Relaxed structures from a DFT study of these cases:
- methoxo(methyl)bis(methylcyclopentadienyl)hafnium adsorbed on a full inhibitor layer of acetylacetone (enol) (bound by Hacac → C5H7O2* + ½ H2; 2.7 per nm²) on bare Cu(111)
- the reaction [C5H7O2]* + Hf(MeCp)2Me(OMe) → Me* + [C5H7O2]Hf(MeCp)2(OMe)* (Hf(MeCp)2Me(OMe) = methoxo(methyl)bis(methylcyclopentadienyl)hafnium) at a full inhibitor layer of acetylacetone (enol) (bound by Hacac → C5H7O2* + ½ H2; 2.7 per nm²) on bare Cu(111)
- methoxo(methyl)bis(methylcyclopentadienyl)hafnium adsorbed on a full inhibitor layer of acetylacetone (enol) (bound by Hacac → C5H7O2* + ½ H2; 2.7 per nm²), less one molecule per cell, on bare Cu(111)
- the reaction Hf(MeCp)2Me(OMe) → Hf(MeCp)2(OMe)* + Me* (Hf(MeCp)2Me(OMe) = methoxo(methyl)bis(methylcyclopentadienyl)hafnium) at a full inhibitor layer of acetylacetone (enol) (bound by Hacac → C5H7O2* + ½ H2; 2.7 per nm²), less one molecule per cell, on bare Cu(111)

They can include metastable forms and reference structures, such as a clean host or a free molecule. Learned potentials proposed many of the starting structures, and made any amorphous part.

A slab (C34Cu108H48HfO9), relaxed in r2SCAN+rVV10 with the first 54 atoms held:
200
Lattice="13.0813 0 0 -6.5407 11.3288 0 0 0 30" pbc="T T F"
Cu 2.907 0 6
Cu 7.267 0 6
Cu 11.628 0 6
Cu 0.727 1.259 6
Cu 5.087 1.259 6
Cu 9.448 1.259 6
Cu -1.454 2.518 6
Cu 2.907 2.518 6
Cu 7.267 2.518 6
Cu 0.727 3.776 6
Cu 5.087 3.776 6
Cu 9.448 3.776 6
Cu -1.454 5.035 6
Cu 2.907 5.035 6
Cu 7.267 5.035 6
Cu -3.634 6.294 6
Cu 0.727 6.294 6
Cu 5.087 6.294 6
Cu -1.454 7.553 6
Cu 2.907 7.553 6
Cu 7.267 7.553 6
Cu -3.634 8.811 6
Cu 0.727 8.811 6
Cu 5.087 8.811 6
Cu -5.814 10.07 6
Cu -1.453 10.07 6
Cu 2.907 10.07 6
Cu 1.454 0 8.056
Cu 5.814 0 8.056
Cu 10.174 0 8.056
Cu -0.727 1.259 8.056
Cu 3.634 1.259 8.056
Cu 7.994 1.259 8.056
Cu 1.454 2.518 8.056
Cu 5.814 2.518 8.056
Cu 10.174 2.518 8.056
Cu -0.727 3.776 8.056
Cu 3.634 3.776 8.056
Cu 7.994 3.776 8.056
Cu -2.907 5.035 8.056
Cu 1.454 5.035 8.056
Cu 5.814 5.035 8.056
Cu -0.727 6.294 8.056
Cu 3.634 6.294 8.056
Cu 7.994 6.294 8.056
Cu -2.907 7.553 8.056
Cu 1.454 7.553 8.056
Cu 5.814 7.553 8.056
Cu -5.087 8.811 8.056
Cu -0.727 8.811 8.056
Cu 3.634 8.811 8.056
Cu -2.907 10.07 8.056
Cu 1.454 10.07 8.056
Cu 5.814 10.07 8.056
Cu 8.717 0.007 10.093
Cu 2.165 1.247 10.12
Cu 6.542 1.241 10.061
Cu 10.886 1.249 10.109
Cu 0.001 2.507 10.109
Cu 4.346 2.506 10.084
Cu 8.723 2.511 10.113
Cu 2.178 3.778 10.138
Cu 6.535 3.766 10.064
Cu 10.892 3.762 10.139
Cu -0.008 5.026 10.053
Cu 4.335 5.024 10.114
Cu 8.728 5.013 10.123
Cu -2.195 6.267 10.11
Cu 2.171 6.271 10.139
Cu 6.532 6.287 10.06
Cu 0.012 7.538 10.109
Cu 4.335 7.537 10.098
Cu 8.729 7.529 10.126
Cu -2.196 8.813 10.088
Cu 2.165 8.797 10.094
Cu 6.545 8.815 10.102
Cu -0.013 10.038 10.129
Cu -4.379 10.061 10.122
Cu 4.36 10.054 10.076
Cu -2.192 11.314 10.097
Cu 6.544 11.32 10.139
Cu 2.921 0.006 12.109
Cu 5.126 1.264 12.086
Cu 7.214 2.51 12.074
Cu 11.598 2.483 12.121
Cu 2.975 2.55 12.124
Cu 0.721 3.821 12.11
Cu 5.112 3.768 12.122
Cu -1.418 5.018 12.134
Cu 7.212 5.024 12.071
Cu 0.678 6.258 12.131
Cu 5.109 6.302 12.106
Cu 7.238 7.505 12.099
Cu -1.464 7.557 12.06
Cu 2.908 7.552 12.139
Cu -3.67 8.731 12.135
Cu 5.058 8.782 12.11
Cu 2.902 10.085 12.077
Cu 0.714 11.323 12.108
Cu 5.031 11.264 12.11
Cu 0.706 1.246 12.163
Cu 9.392 1.219 12.2
Cu 9.419 3.763 12.192
Cu 9.441 6.273 12.21
Cu 0.725 8.821 12.208
Cu 7.238 10.012 12.2
Cu -1.406 10.066 12.169
Cu 2.975 5.054 12.268
O 2.133 1.571 13.716
O -2.923 10.012 13.651
C -0.035 4.929 13.816
O -0.631 1.599 13.856
O 9.196 2.572 13.947
O 1.745 7.902 13.915
O 9.576 5.35 14.066
H 0.537 4.077 14.217
H 0.45 5.821 14.228
O -5.753 10.047 14.192
H -1.044 4.859 14.252
O 3.015 5.339 14.316
H 2.532 10.321 14.637
H 7.346 0.988 14.729
H 7.313 6.871 14.763
C 8.42 2.802 14.939
C 2.476 8.223 14.923
C -2.861 10.025 14.946
C 2.076 1.751 14.982
C 8.687 5.283 14.976
C -0.404 1.73 15.104
H 5.443 4.847 15.112
H -0.929 9.191 15.142
H -0.957 10.937 15.07
H 4.15 1.363 15.231
C 3.67 6.023 15.153
H 3.667 3.039 15.395
H -4.223 7.368 15.437
C -5.333 9.955 15.366
C 7.728 1.615 15.542
C 8.179 4.072 15.475
C 8.11 6.576 15.465
C 3.408 7.365 15.505
C 2.317 9.614 15.451
C -1.475 10.071 15.497
H -2.033 6.568 15.59
H 10.738 1.117 15.711
C 0.872 1.782 15.685
C 3.383 2.014 15.653
H 1.276 9.78 15.74
H 11.017 2.847 15.791
C -3.972 9.989 15.771
C 4.813 5.34 15.86
C 11.477 1.873 15.987
H 8.448 1.011 16.101
H 0.602 6.681 16.141
H 6.913 1.899 16.208
H 7.465 4.133 16.286
H 4.013 7.783 16.301
H 6.236 8.779 16.272
H 2.972 9.822 16.298
H 5.906 10.502 16.295
H 5.415 6.035 16.444
C 6.694 9.76 16.429
H 4.431 4.565 16.529
H 7.671 6.494 16.46
C -1.591 6.925 16.51
H 1.753 4.361 16.645
H -1.443 10.104 16.585
H 3.337 1.905 16.736
H 0.92 1.913 16.758
C -0.195 7.029 16.783
H -3.779 9.973 16.836
H 11.732 1.802 17.043
H 7.088 9.815 17.444
C -2.272 7.488 17.622
H 9.765 3.214 17.667
C 1.769 4.502 17.73
H -3.342 7.589 17.72
H 2.274 5.451 17.942
H 2.111 7.859 18
C -0.013 7.617 18.05
H 2.359 3.693 18.177
O 0.468 4.49 18.251
Hf -1.22 5.428 18.386
C 10.051 3.78 18.54
H 8.648 5.506 18.452
C -1.305 7.868 18.593
C 1.294 7.895 18.721
C 9.436 4.985 18.975
H 1.286 8.883 19.183
H -1.386 2.582 19.466
C 11.028 3.43 19.511
H 1.512 7.166 19.509
H -1.505 8.344 19.542
C -3.037 5.406 20.176
H -3.802 7.404 20.382
C -2.033 4.449 20.497
C -3.427 6.588 21.001
H -1.396 4.479 21.37
H -2.587 6.962 21.588
H 8.859 6.318 21.701

A slab (C34Cu108H48HfO9), relaxed in r2SCAN+rVV10 with the first 54 atoms held:
200
Lattice="13.0813 0 0 -6.5407 11.3288 0 0 0 30" pbc="T T F"
Cu 2.907 0 6
Cu 7.267 0 6
Cu 11.628 0 6
Cu 0.727 1.259 6
Cu 5.087 1.259 6
Cu 9.448 1.259 6
Cu -1.454 2.518 6
Cu 2.907 2.518 6
Cu 7.267 2.518 6
Cu 0.727 3.776 6
Cu 5.087 3.776 6
Cu 9.448 3.776 6
Cu -1.454 5.035 6
Cu 2.907 5.035 6
Cu 7.267 5.035 6
Cu -3.634 6.294 6
Cu 0.727 6.294 6
Cu 5.087 6.294 6
Cu -1.454 7.553 6
Cu 2.907 7.553 6
Cu 7.267 7.553 6
Cu -3.634 8.811 6
Cu 0.727 8.811 6
Cu 5.087 8.811 6
Cu -5.814 10.07 6
Cu -1.453 10.07 6
Cu 2.907 10.07 6
Cu 1.454 0 8.056
Cu 5.814 0 8.056
Cu 10.174 0 8.056
Cu -0.727 1.259 8.056
Cu 3.634 1.259 8.056
Cu 7.994 1.259 8.056
Cu 1.454 2.518 8.056
Cu 5.814 2.518 8.056
Cu 10.174 2.518 8.056
Cu -0.727 3.776 8.056
Cu 3.634 3.776 8.056
Cu 7.994 3.776 8.056
Cu -2.907 5.035 8.056
Cu 1.454 5.035 8.056
Cu 5.814 5.035 8.056
Cu -0.727 6.294 8.056
Cu 3.634 6.294 8.056
Cu 7.994 6.294 8.056
Cu -2.907 7.553 8.056
Cu 1.454 7.553 8.056
Cu 5.814 7.553 8.056
Cu -5.087 8.811 8.056
Cu -0.727 8.811 8.056
Cu 3.634 8.811 8.056
Cu -2.907 10.07 8.056
Cu 1.454 10.07 8.056
Cu 5.814 10.07 8.056
Cu 6.523 1.232 10.111
Cu 10.882 1.239 10.1
Cu 2.168 1.254 10.07
Cu -0.009 2.502 10.071
Cu 4.366 2.491 10.103
Cu 8.714 2.483 10.085
Cu -2.176 3.775 10.089
Cu 2.178 3.779 10.096
Cu 6.541 3.786 10.098
Cu -0.007 5.041 10.138
Cu 4.332 5.023 10.107
Cu 8.715 5.033 10.127
Cu -2.203 6.281 10.138
Cu 2.164 6.277 10.116
Cu 6.545 6.274 10.095
Cu -0.004 7.521 10.111
Cu 4.362 7.541 10.064
Cu -2.183 8.809 10.13
Cu 2.162 8.815 10.1
Cu 6.536 8.8 10.07
Cu -4.36 10.039 10.095
Cu -0.024 10.059 10.141
Cu 4.34 10.063 10.103
Cu -2.187 11.318 10.117
Cu 2.174 11.317 10.068
Cu 6.529 11.318 10.075
Cu -4.347 7.528 10.152
Cu 2.826 0.023 12.069
Cu 0.708 1.241 12.121
Cu 2.885 2.5 12.096
Cu 7.252 2.527 12.086
Cu 11.625 2.468 12.12
Cu 0.703 3.701 12.089
Cu 9.447 3.681 12.069
Cu 5.071 3.766 12.124
Cu 5.075 6.293 12.097
Cu -1.462 7.554 12.106
Cu 2.959 7.579 12.054
Cu 7.213 7.587 12.096
Cu 0.731 8.798 12.12
Cu 5.084 8.807 12.109
Cu 7.234 10.067 12.112
Cu 0.784 11.323 12.122
Cu 5.115 11.311 12.122
Cu 9.457 1.219 12.186
Cu 5.081 1.293 12.191
Cu -1.438 4.957 12.159
Cu 2.939 4.998 12.196
Cu 7.213 4.998 12.186
Cu 0.758 6.258 12.219
Cu 9.417 6.256 12.243
Cu -3.683 8.815 12.184
Cu -1.489 10.096 12.204
Cu 2.917 10.076 12.183
O -2.256 5.852 13.826
O 0.152 7.669 13.818
C 2.136 11.283 13.834
O 1.963 5.538 13.947
O 8.033 5.773 13.914
O 5.05 0.211 13.958
O -2.792 9.062 14.001
H 7.635 0.039 14.183
H 9.218 0.797 14.286
H 2.541 10.379 14.313
H 0.266 2.626 14.723
H 5.806 8.825 14.656
H 4.055 2.518 14.793
H 4.446 5.781 14.898
C 4.317 0.433 14.988
C -2.356 5.367 15.007
C 2.379 6.161 14.983
C 0.644 7.946 14.972
H 8.037 8.259 14.966
H 4.065 8.667 14.983
C -3.357 9.541 15.037
H 6.723 10.921 14.954
H 6.388 4.206 15.116
H -0.259 4.988 15.057
C 8.241 5.228 15.054
H -0.358 9.82 15.084
H 1.485 1.485 15.252
C 5.031 8.943 15.415
C 1.744 7.283 15.527
C 4.393 1.813 15.565
C 0.65 2.093 15.603
C 9.505 5.069 15.624
C 3.627 5.634 15.615
C -3.082 10.818 15.558
C -4.365 8.667 15.721
C 5.963 11.243 15.657
H 5.435 2.062 15.787
H 3.539 4.557 15.771
C 7.031 4.764 15.803
C -1.086 5.111 15.756
C -0.022 9.029 15.754
C 4.979 10.334 15.959
H 9.571 2.071 16.111
H 6.462 5.64 16.132
H 7.398 0.483 16.211
C -0.466 1.253 16.175
H -3.851 7.808 16.163
H 5.225 8.242 16.234
H -0.928 8.617 16.215
H 0.982 2.837 16.329
H -1.173 4.237 16.404
H -0.859 5.98 16.385
H -3.627 11.117 16.444
H 3.784 1.932 16.46
H 2.134 7.682 16.456
H -4.931 9.194 16.489
H 0.624 9.419 16.542
H 9.549 4.622 16.607
H 3.871 6.131 16.552
H 7.282 4.149 16.667
O 3.955 10.569 16.726
C 7.802 1.062 17.027
O 11.866 1.735 17.037
C 8.942 1.898 16.97
C 7.292 1.079 18.347
C 9.164 2.416 18.262
H -0.597 10.749 18.289
Hf 3.105 11.3 18.402
H 9.979 3.063 18.548
O 1.87 9.783 18.543
H 6.219 10.947 18.477
H 5.178 0.971 18.629
H 0.799 8.042 18.585
H 4.159 8.103 18.573
C 6.07 0.366 18.816
H 5.898 8.321 18.763
C 8.148 1.9 19.114
C 5.449 10.971 19.235
C 4.937 8.43 19.268
C 1.34 8.719 19.259
H 11.821 1.81 19.673
C 4.735 9.846 19.707
H 2.117 8.13 19.766
H 6.11 0.161 19.887
C 11.481 0.804 19.855
H 0.629 9.063 20.022
H 4.926 7.747 20.12
H 8.023 2.121 20.165
C 3.78 10.325 20.641
C 10.446 0.4 20.734
H 3.065 9.72 21.177
H 9.867 1.045 21.376

A slab (C34Cu108H48HfO9), relaxed in r2SCAN+rVV10 with the first 54 atoms held:
200
Lattice="13.0813 0 0 -6.5407 11.3288 0 0 0 30" pbc="T T F"
Cu 2.907 0 6
Cu 7.267 0 6
Cu 11.628 0 6
Cu 0.727 1.259 6
Cu 5.087 1.259 6
Cu 9.448 1.259 6
Cu -1.454 2.518 6
Cu 2.907 2.518 6
Cu 7.267 2.518 6
Cu 0.727 3.776 6
Cu 5.087 3.776 6
Cu 9.448 3.776 6
Cu -1.454 5.035 6
Cu 2.907 5.035 6
Cu 7.267 5.035 6
Cu -3.634 6.294 6
Cu 0.727 6.294 6
Cu 5.087 6.294 6
Cu -1.454 7.553 6
Cu 2.907 7.553 6
Cu 7.267 7.553 6
Cu -3.634 8.811 6
Cu 0.727 8.811 6
Cu 5.087 8.811 6
Cu -5.814 10.07 6
Cu -1.453 10.07 6
Cu 2.907 10.07 6
Cu 1.454 0 8.056
Cu 5.814 0 8.056
Cu 10.174 0 8.056
Cu -0.727 1.259 8.056
Cu 3.634 1.259 8.056
Cu 7.994 1.259 8.056
Cu 1.454 2.518 8.056
Cu 5.814 2.518 8.056
Cu 10.174 2.518 8.056
Cu -0.727 3.776 8.056
Cu 3.634 3.776 8.056
Cu 7.994 3.776 8.056
Cu -2.907 5.035 8.056
Cu 1.454 5.035 8.056
Cu 5.814 5.035 8.056
Cu -0.727 6.294 8.056
Cu 3.634 6.294 8.056
Cu 7.994 6.294 8.056
Cu -2.907 7.553 8.056
Cu 1.454 7.553 8.056
Cu 5.814 7.553 8.056
Cu -5.087 8.811 8.056
Cu -0.727 8.811 8.056
Cu 3.634 8.811 8.056
Cu -2.907 10.07 8.056
Cu 1.454 10.07 8.056
Cu 5.814 10.07 8.056
Cu 6.528 1.234 10.111
Cu 10.884 1.236 10.094
Cu 2.167 1.253 10.078
Cu 0.003 2.52 10.106
Cu 4.363 2.495 10.106
Cu 8.716 2.479 10.081
Cu 2.163 3.775 10.098
Cu 6.531 3.766 10.07
Cu 10.903 3.769 10.092
Cu 4.348 5.024 10.08
Cu 8.721 5.038 10.1
Cu -2.198 6.279 10.139
Cu 2.158 6.277 10.103
Cu 6.547 6.293 10.102
Cu -0.001 7.527 10.099
Cu 4.361 7.54 10.068
Cu -2.188 8.81 10.121
Cu 2.168 8.814 10.108
Cu 6.551 8.78 10.11
Cu -4.363 10.049 10.097
Cu -0.024 10.06 10.139
Cu 4.345 10.056 10.1
Cu -2.186 11.323 10.117
Cu 2.176 11.314 10.068
Cu 6.532 11.318 10.073
Cu -0.017 5.025 10.151
Cu 8.725 7.542 10.171
Cu 2.836 0.041 12.083
Cu 0.706 1.233 12.139
Cu 2.898 2.505 12.103
Cu 7.251 2.54 12.088
Cu 11.617 2.457 12.11
Cu 9.414 3.697 12.066
Cu 5.073 3.783 12.126
Cu 2.954 5.02 12.117
Cu 7.228 4.984 12.087
Cu 5.071 6.277 12.113
Cu -1.475 7.554 12.09
Cu 2.948 7.555 12.077
Cu 0.744 8.816 12.129
Cu 5.08 8.8 12.111
Cu 7.232 10.064 12.117
Cu 0.791 11.325 12.126
Cu 5.113 11.303 12.113
Cu 9.455 1.223 12.179
Cu 5.085 1.293 12.183
Cu 0.71 3.689 12.187
Cu -1.49 4.949 12.175
Cu 0.745 6.3 12.164
Cu 9.438 6.259 12.212
Cu 7.204 7.555 12.226
Cu -3.665 8.839 12.176
Cu -1.461 10.114 12.188
Cu 2.921 10.071 12.182
O 1.103 5.047 13.779
O -0.021 7.634 13.755
C 2.151 11.322 13.834
O 8.214 6.656 13.886
O -2.722 9.596 13.893
O 5.405 0.577 14.047
O -2.302 5.529 13.959
H 7.665 0.063 14.22
H 9.235 0.851 14.259
H 2.607 10.434 14.292
H 4.539 7.792 14.655
H 11.037 2.904 14.768
H -0.347 1.222 14.875
H 4.515 2.941 14.913
C -2.791 4.863 14.934
H 5.937 5.777 14.882
C 8.045 5.948 14.943
H 5.628 9.872 14.875
C 1.151 5.261 15.042
C 0.142 7.546 15.024
H 2.812 7.999 14.973
H -5.09 9.112 14.972
C -3.193 10.061 14.993
C 4.671 0.846 15.054
H -0.395 9.599 15.205
H 1.684 3.228 15.416
C 3.803 7.971 15.439
C -1.964 3.743 15.477
H -0.914 4.029 15.502
C 9.014 5.091 15.471
C 6.71 6.059 15.608
C -2.808 11.274 15.578
C 4.839 2.205 15.662
C 0.667 6.414 15.661
C -4.244 9.23 15.66
C 5.026 10.132 15.738
H 2.923 4.411 15.806
H -3.85 8.225 15.833
H 0.78 0.326 15.857
C -0.154 0.892 15.904
H 5.898 2.393 15.853
C 1.847 4.214 15.855
H 6.525 7.103 15.877
C -0.211 8.742 15.852
H 3.79 7.137 16.146
H 9.286 1.698 16.235
C 4.039 9.256 16.164
H 8.733 4.503 16.335
C 11.805 0.025 16.39
H 7.131 0.12 16.361
H -1.126 8.54 16.419
H 3.224 0.231 16.49
H 10.791 3.404 16.459
H 6.631 5.43 16.494
H -0.036 1.76 16.551
H 4.264 2.337 16.578
H 0.574 8.966 16.58
H -4.59 9.659 16.6
H 0.784 6.48 16.736
H 1.545 4.227 16.903
C 8.666 1.548 17.102
C 7.535 0.71 17.17
O 3.269 9.466 17.167
O 11.128 0.438 17.376
H 6.115 9.157 18.323
C 8.887 2.091 18.387
H -0.931 10.493 18.412
C 7.001 0.777 18.48
H 2.066 7.733 18.477
H 6.805 10.77 18.548
Hf 2.867 10.982 18.617
H 9.692 2.752 18.674
H 4.893 0.738 18.787
O 1.415 9.639 18.935
C 5.765 0.097 18.953
H 0.376 7.881 19.01
C 6.335 9.93 19.062
C 7.85 1.608 19.235
C 1.392 8.273 19.161
H 7.069 9.519 19.761
C 5.111 10.365 19.796
H 11.884 1.241 19.911
H -0.722 11.195 20.017
C 11.324 0.357 20.177
H 1.689 8.018 20.191
H 4.048 8.449 20.157
H 7.708 1.859 20.276
C 4.1 9.518 20.303
C 10.134 0.32 20.945
C 3.172 10.307 21.026
H 9.648 1.169 21.398
H 2.275 9.95 21.507

A slab (C20Cu108H28O8), relaxed in r2SCAN+rVV10 with the first 54 atoms held:
164
Lattice="13.0813 0 0 -6.5407 11.3288 0 0 0 25" pbc="T T F"
Cu 2.907 0 6
Cu 7.267 0 6
Cu 11.628 0 6
Cu 0.727 1.259 6
Cu 5.087 1.259 6
Cu 9.448 1.259 6
Cu -1.454 2.518 6
Cu 2.907 2.518 6
Cu 7.267 2.518 6
Cu 0.727 3.776 6
Cu 5.087 3.776 6
Cu 9.448 3.776 6
Cu -1.454 5.035 6
Cu 2.907 5.035 6
Cu 7.267 5.035 6
Cu -3.634 6.294 6
Cu 0.727 6.294 6
Cu 5.087 6.294 6
Cu -1.454 7.553 6
Cu 2.907 7.553 6
Cu 7.267 7.553 6
Cu -3.634 8.811 6
Cu 0.727 8.811 6
Cu 5.087 8.811 6
Cu -5.814 10.07 6
Cu -1.453 10.07 6
Cu 2.907 10.07 6
Cu 1.454 0 8.056
Cu 5.814 0 8.056
Cu 10.174 0 8.056
Cu -0.727 1.259 8.056
Cu 3.634 1.259 8.056
Cu 7.994 1.259 8.056
Cu 1.454 2.518 8.056
Cu 5.814 2.518 8.056
Cu 10.174 2.518 8.056
Cu -0.727 3.776 8.056
Cu 3.634 3.776 8.056
Cu 7.994 3.776 8.056
Cu -2.907 5.035 8.056
Cu 1.454 5.035 8.056
Cu 5.814 5.035 8.056
Cu -0.727 6.294 8.056
Cu 3.634 6.294 8.056
Cu 7.994 6.294 8.056
Cu -2.907 7.553 8.056
Cu 1.454 7.553 8.056
Cu 5.814 7.553 8.056
Cu -5.087 8.811 8.056
Cu -0.727 8.811 8.056
Cu 3.634 8.811 8.056
Cu -2.907 10.07 8.056
Cu 1.454 10.07 8.056
Cu 5.814 10.07 8.056
Cu 2.167 1.25 10.053
Cu 6.538 1.236 10.094
Cu -0.024 2.513 10.11
Cu 4.355 2.514 10.064
Cu 8.725 2.483 10.1
Cu 2.166 3.767 10.089
Cu 6.535 3.767 10.062
Cu 10.901 3.757 10.114
Cu -0.015 5.032 10.141
Cu 4.339 5.024 10.094
Cu 8.721 5.04 10.099
Cu -2.201 6.281 10.132
Cu 2.16 6.27 10.118
Cu 6.544 6.291 10.091
Cu -0.002 7.526 10.092
Cu 4.36 7.538 10.068
Cu -2.179 8.803 10.132
Cu 2.181 8.796 10.059
Cu 6.544 8.779 10.108
Cu -4.363 10.045 10.089
Cu -0.02 10.062 10.124
Cu 4.369 10.071 10.098
Cu -2.183 11.3 10.098
Cu 2.157 11.325 10.134
Cu 6.51 11.314 10.092
Cu 10.888 1.23 10.18
Cu 8.726 7.54 10.165
Cu 2.871 0.03 12.076
Cu 0.744 1.223 12.067
Cu 5.043 1.296 12.069
Cu 2.912 2.484 12.086
Cu 7.221 2.53 12.096
Cu 0.728 3.722 12.125
Cu 9.384 3.737 12.074
Cu 5.078 3.762 12.118
Cu 7.214 4.987 12.082
Cu 5.069 6.271 12.109
Cu 2.948 7.55 12.091
Cu -1.422 7.556 12.102
Cu 0.788 8.805 12.055
Cu 5.076 8.772 12.116
Cu 2.918 10.024 12.071
Cu 7.266 10.056 12.096
Cu 7.247 0.016 12.199
Cu 9.4 1.256 12.227
Cu 11.613 2.508 12.178
Cu -1.452 4.994 12.16
Cu 2.958 5.009 12.152
Cu 0.763 6.291 12.19
Cu 9.444 6.269 12.214
Cu 7.193 7.563 12.196
Cu -3.65 8.841 12.175
Cu -1.455 10.076 12.202
Cu 5.122 11.242 12.252
O 1.712 4.813 13.821
O 8.152 6.841 13.829
O -2.514 5.47 13.901
O 0.007 7.069 13.918
O -2.596 9.333 13.915
O -0.329 10.924 13.95
O 9.342 0.868 14.218
O -1.369 2.449 14.174
C 11.568 0.113 14.601
C 12.225 1.378 14.607
C 3.606 11.309 14.624
H 6.112 2.242 14.691
H 1.083 2.26 14.762
H 2.096 9.796 14.752
C 5.617 0.204 14.906
H -4.975 9.562 14.95
H 4.055 4.509 14.969
C 2.063 5.226 14.988
H 5.892 6.145 14.985
C 7.994 6.341 14.998
C -2.901 10.012 14.958
H 5.587 10.614 15.023
C -2.827 5.294 15.118
C 0.423 7.105 15.119
H 1.047 0.54 15.233
C 0.5 1.48 15.256
H 3.709 9.235 15.272
C 3.017 10.078 15.267
C 6.263 1.444 15.435
C -2.142 11.083 15.444
H 7.344 1.302 15.504
H -0.869 4.534 15.511
C 3.186 4.476 15.638
C 1.455 6.298 15.637
C 6.661 6.576 15.636
H -0.17 9.09 15.582
H 2.918 3.42 15.733
C 8.998 5.639 15.661
H 6.46 7.651 15.677
C -4.148 9.588 15.67
C -1.808 4.684 16.036
H -1.329 7.863 16.03
C -0.259 8.092 16.014
H -4.015 8.561 16.025
H 4.009 0.288 16.301
H 0.355 1.774 16.303
H 2.756 10.326 16.302
H 5.839 1.768 16.384
H 10.915 3.714 16.388
H -4.397 10.232 16.512
H 3.456 4.878 16.614
H 6.585 6.144 16.633
H 8.806 5.336 16.682
H 1.774 6.505 16.65
H -1.661 5.324 16.91
H 0.134 8.084 17.03
